Relaxed surfaces of HfTa2C6Sc6F6Na (C2/m)

Miller indices refer to the conventional cell with roughly a = 5.6 Å, b = 9.7 Å, c = 10.5 Å, beta = 100.2°. A slab's termination, or an adsorbate's site, needn't be the most stable one. Unless it was free, the lattice is the bulk crystal's, which may come from another functional.

A (001) slab (12 C, 12 F, 2 Hf, 2 Na, 12 Sc and 4 Ta atoms), relaxed in r2SCAN:
44
Lattice="5.5707 0 0 0.0004 9.6484 0 0 0 25.8402" pbc="T T F"
Na 4.618 1.622 7.654
F 5.52 0.114 9.03
F 2.874 1.609 9.05
F 5.523 3.113 9.051
F 2.795 4.796 9.136
F 0.01 6.432 9.153
F 2.793 8.065 9.151
Sc 0.928 1.603 10.416
Sc 3.7 3.238 10.413
Sc 0.939 4.836 10.37
Sc 3.715 6.428 10.359
Sc 0.933 8.031 10.367
Sc 3.71 9.63 10.41
C 4.633 1.633 11.616
C 1.841 3.197 11.609
C 4.674 4.827 11.605
C 1.844 6.455 11.599
C 4.634 8.012 11.602
C 1.881 9.647 11.606
Hf 0 0 12.92
Ta 2.79 1.613 12.926
Ta 0.003 3.217 12.926
Hf 2.786 4.824 12.92
Ta 5.568 6.432 12.914
Ta 2.781 8.036 12.914
C 3.69 0.002 14.234
C 0.937 1.636 14.238
C 3.727 3.193 14.241
C 0.898 4.822 14.235
C 3.73 6.452 14.231
C 0.938 8.016 14.224
Sc 1.862 0.018 15.43
Sc 1.871 6.41 15.427
Sc 4.643 8.045 15.424
Sc 4.638 1.618 15.473
Sc 1.856 3.221 15.481
Sc 4.632 4.812 15.47
F 2.778 1.583 16.69
F 5.561 3.217 16.687
F 2.776 4.853 16.704
F 0.049 6.535 16.79
F 2.697 8.039 16.791
F 0.051 9.535 16.811
Na 0.953 8.027 18.186

A (13-3) slab (30 C, 30 F, 5 Hf, 5 Na, 30 Sc and 10 Ta atoms), relaxed in r2SCAN:
110
Lattice="9.6484 0 0 3.225 13.1437 0 0 0 24.5272" pbc="T T F"
F 4.945 8.561 7.404
F 7.933 8.558 7.378
Sc 3.238 10.036 7.64
Sc 9.637 10.052 7.643
C 1.649 1.504 7.727
C 4.824 1.471 7.698
C 8.001 1.508 7.726
Na 6.431 6.756 7.7
F 11.26 8.592 7.677
Sc 6.451 10.078 7.71
C 4.859 11.517 7.713
C 8.051 11.547 7.727
C 11.23 11.511 7.676
Sc 3.207 3.029 7.801
Sc 6.428 3.019 7.814
Sc 9.655 3.031 7.786
F 1.608 4.557 7.764
F 4.938 4.704 7.76
F 7.945 4.679 7.772
Hf 3.22 13.117 7.783
Ta 6.45 13.132 7.916
Ta 9.653 13.122 7.909
F 3.161 9.905 9.769
F 9.713 9.916 9.781
Na 11.252 8.072 9.873
F 6.445 9.982 9.895
Ta 1.591 1.565 10.046
Ta 8.052 1.567 10.04
C 9.647 3.14 9.95
C 3.196 3.167 9.989
C 6.455 3.165 10
Sc 1.6 4.667 10.017
Sc 4.817 4.676 10.023
Sc 8.049 4.679 10.032
F 6.436 6.254 9.961
Sc 8.067 11.549 9.971
Sc 4.796 11.559 9.956
Sc 11.287 11.554 9.966
C 3.219 13.088 9.998
C 6.422 13.068 9.986
C 9.68 13.063 9.987
Hf 4.826 1.578 10.058
F 3.138 6.317 10.074
F 9.725 6.337 10.074
Sc 3.224 0.021 12.24
Sc 6.427 0.023 12.23
Sc 9.65 0.024 12.224
C 4.825 4.761 12.222
F 4.922 11.491 12.155
F 7.951 11.462 12.169
C 1.626 1.514 12.266
C 4.822 1.54 12.305
C 8.022 1.522 12.258
Ta 3.214 3.148 12.262
Ta 6.434 3.153 12.265
Hf 9.648 3.15 12.264
C 1.626 4.779 12.269
C 8.022 4.786 12.261
Sc 3.221 6.278 12.297
Sc 6.424 6.28 12.287
Sc 9.646 6.277 12.303
F 11.258 7.863 12.255
Na 6.436 9.722 12.264
F 11.263 11.581 12.272
F 4.922 7.982 12.358
F 7.951 7.954 12.372
Sc 1.599 1.621 14.495
Sc 4.831 1.624 14.504
Sc 8.048 1.633 14.51
C 3.193 3.135 14.527
C 6.452 3.134 14.538
Ta 1.596 4.733 14.487
Hf 4.822 4.722 14.469
Ta 8.057 4.736 14.482
C 3.192 6.382 14.54
C 6.451 6.376 14.542
C 9.653 6.356 14.529
F 9.735 13.127 14.453
F 12.796 13.107 14.453
F 3.212 0.047 14.566
C 9.65 3.16 14.577
Sc 4.806 7.895 14.557
Sc 8.077 7.886 14.572
Sc 11.234 7.89 14.561
F 6.428 9.462 14.632
F 3.16 9.528 14.747
Na 11.269 11.372 14.654
F 9.711 9.54 14.758
Ta 3.22 6.322 16.618
Ta 6.423 6.312 16.611
Sc 3.22 3.282 16.714
Sc 6.44 3.272 16.726
Sc 9.642 3.27 16.742
Hf 9.653 6.328 16.744
F 1.702 1.621 16.755
F 4.71 1.596 16.767
F 8.04 1.744 16.763
C 1.647 4.793 16.801
C 4.824 4.829 16.829
C 7.999 4.797 16.8
C 4.822 7.898 16.8
C 8.014 7.928 16.814
Sc 6.422 9.366 16.818
F 11.261 10.852 16.85
Na 6.442 12.688 16.827
C 11.291 7.934 16.851
Sc 3.236 9.392 16.884
Sc 9.635 9.408 16.887
F 4.94 10.887 17.15
F 7.928 10.883 17.123

A (101) slab (30 C, 30 F, 5 Hf, 5 Na, 30 Sc and 10 Ta atoms), relaxed in r2SCAN:
110
Lattice="9.6488 0 0 0 13.1345 0 0 0 24.5414" pbc="T T F"
F 3.331 9.301 7.397
F 6.318 9.301 7.397
Sc 1.61 7.807 7.641
Sc 8.039 7.807 7.641
C 0 3.242 7.709
C 3.171 3.212 7.727
C 6.478 3.212 7.727
C 0 6.321 7.691
C 3.181 6.342 7.715
C 6.468 6.342 7.715
Sc 4.824 7.797 7.704
F 0 9.272 7.672
Na 4.824 11.102 7.711
F 3.322 0.035 7.781
F 6.327 0.035 7.781
F 0 0.147 7.761
Sc 1.598 1.686 7.808
Sc 4.824 1.699 7.804
Sc 8.051 1.686 7.808
Hf 4.824 4.74 7.794
Ta 1.593 4.735 7.912
Ta 8.056 4.735 7.912
F 1.537 7.95 9.777
F 8.112 7.95 9.777
F 4.824 7.894 9.886
Na 0 9.791 9.871
Sc 3.218 0.04 10.044
Sc 6.431 0.04 10.044
Sc 0 0.055 10.02
C 1.633 1.554 9.995
C 4.824 1.583 9.969
C 8.016 1.554 9.995
Ta 3.227 3.152 10.048
Ta 6.421 3.152 10.048
C 1.622 4.8 9.99
C 4.824 4.769 10
C 8.026 4.8 9.99
Sc 0 6.322 9.981
Sc 3.224 6.303 9.955
Sc 6.424 6.303 9.955
F 4.824 11.587 9.966
Hf 0 3.147 10.061
F 1.538 11.539 10.083
F 8.111 11.539 10.083
Sc 1.601 4.702 12.231
Sc 4.824 4.7 12.233
Sc 8.047 4.702 12.231
F 3.31 6.379 12.158
F 6.338 6.379 12.158
F 0 9.976 12.249
C 0 13.106 12.236
Ta 1.606 1.573 12.271
Hf 4.824 1.573 12.271
Ta 8.043 1.573 12.271
C 0 3.174 12.305
C 3.198 3.208 12.271
C 6.451 3.208 12.271
F 0 6.304 12.293
Na 4.824 8.14 12.271
Sc 1.601 11.578 12.31
Sc 4.824 11.58 12.308
Sc 8.047 11.578 12.31
C 3.198 13.072 12.271
C 6.451 13.072 12.271
F 3.31 9.901 12.383
F 6.338 9.901 12.383
C 1.633 1.591 14.546
C 8.016 1.591 14.546
Sc 0 3.091 14.522
Sc 3.218 3.105 14.498
Sc 6.431 3.105 14.498
F 1.538 4.741 14.458
F 8.111 4.741 14.458
C 4.824 11.511 14.541
Hf 0 13.133 14.48
Ta 3.227 13.128 14.493
Ta 6.421 13.128 14.493
C 4.824 1.563 14.573
F 4.824 4.693 14.576
Sc 0 9.958 14.56
Sc 3.224 9.977 14.586
Sc 6.424 9.977 14.586
C 1.622 11.48 14.551
C 8.026 11.48 14.551
Na 0 6.489 14.67
F 4.824 8.386 14.655
F 1.537 8.33 14.764
F 8.112 8.33 14.764
Ta 1.593 11.545 16.629
Ta 8.056 11.545 16.629
Sc 4.824 1.446 16.737
Sc 1.598 1.459 16.734
Sc 8.051 1.459 16.734
Hf 4.824 11.54 16.748
F 0 2.998 16.781
F 3.322 3.11 16.761
F 6.327 3.11 16.761
Na 4.824 5.177 16.831
Sc 4.824 8.483 16.837
C 3.181 9.938 16.826
C 6.468 9.938 16.826
C 0 13.038 16.832
C 3.171 13.068 16.814
C 6.478 13.068 16.814
F 0 7.008 16.869
Sc 1.61 8.473 16.901
Sc 8.039 8.473 16.901
C 0 9.959 16.851
F 3.331 6.979 17.144
F 6.318 6.979 17.144

A (001) slab (6 C, 6 F, 1 Hf, 1 Na, 6 Sc and 2 Ta atoms), relaxed in r2SCAN with the first 12 atoms held:
22
Lattice="5.5707 0 0 -2.7856 4.8242 0 0 0 24.2685" pbc="T T F"
C 1.884 0 10.031
C -0.942 1.631 10.031
C 1.843 3.193 10.038
Hf 0 0 11.348
Ta 2.783 1.61 11.348
Ta 0.003 3.215 11.348
C 3.687 0 12.666
C 0.942 1.632 12.658
C -1.843 3.193 12.666
Sc 4.638 1.603 13.873
Sc 1.861 3.224 13.874
Sc -0.931 4.818 13.873
F 2.785 1.609 7.621
F 0.001 3.216 7.621
F 2.785 4.823 7.611
Sc 3.716 0.001 8.778
Sc 0.927 1.606 8.777
Sc -1.858 3.218 8.778
F 0.053 0.093 15.229
F 2.682 1.609 15.213
F 0.052 3.127 15.213
Na 0.932 1.614 16.736
